Relaxed surfaces of FeCu2S3 (Imm2)

Miller indices refer to the conventional cell with roughly a = 11.1 Å, b = 3.7 Å, c = 5.2 Å. A slab's termination, or an adsorbate's site, needn't be the most stable one. Unless it was free, the lattice is the bulk crystal's, which may come from another functional.

A (100) slab with H added as an adsorbate (Cu8Fe4HS12, net moment 0.2 μB), relaxed in r2SCAN with the first 12 atoms held:
25
Lattice="-2.26 6.001 0 -6.4518 0 0 0 0 23.3932" pbc="T T F"
S -3.279 2.244 5.719
S -7.634 5.244 5.719
Cu -3.501 0.163 6.375
Cu -1.405 3.164 6.375
Fe -4.236 2.934 7.611
Fe -8.592 5.935 7.611
S -6.384 2.192 7.723
S -4.288 5.193 7.723
S -3.226 2.229 9.515
S -7.582 5.229 9.515
Cu -7.541 2.978 9.562
Cu -5.445 5.978 9.562
Cu -6.423 0.008 11.303
Cu -4.308 2.989 11.33
S -6.444 2.243 11.394
S -4.353 5.247 11.406
S -7.408 5.208 13.072
S -3.174 2.206 13.208
Fe -7.5 2.972 13.236
Fe -5.283 5.955 13.354
Cu -2.723 4.978 14.247
Cu -4.551 3.297 14.564
H -6.369 1.078 14.945
S -6.476 2.402 15.23
S -4.498 5.373 15.368

A (100) slab with OH added as an adsorbate (Cu8Fe4HOS12), relaxed in r2SCAN with the first 12 atoms held:
26
Lattice="-2.26 6.001 0 -6.4518 0 0 0 0 23.3932" pbc="T T F"
S -3.279 2.244 5.719
S -7.634 5.244 5.719
Cu -3.501 0.163 6.375
Cu -1.405 3.164 6.375
Fe -4.236 2.934 7.611
Fe -8.592 5.935 7.611
S -6.384 2.192 7.723
S -4.288 5.193 7.723
S -3.226 2.229 9.515
S -7.582 5.229 9.515
Cu -7.541 2.978 9.562
Cu -5.445 5.978 9.562
Cu -2.32 5.965 11.247
S -6.395 2.213 11.332
Cu -4.278 3.046 11.329
S -4.458 5.294 11.516
S -7.515 5.107 12.933
S -3.057 2.243 13.128
Fe -7.362 2.912 13.216
Fe -3.139 0.001 13.549
Cu -4.46 3.396 14.455
Cu -6.013 0.271 14.728
S -3.773 5.392 14.993
S -6.327 2.475 15.147
O -4.185 0.206 15.22
H -3.833 0.849 15.846
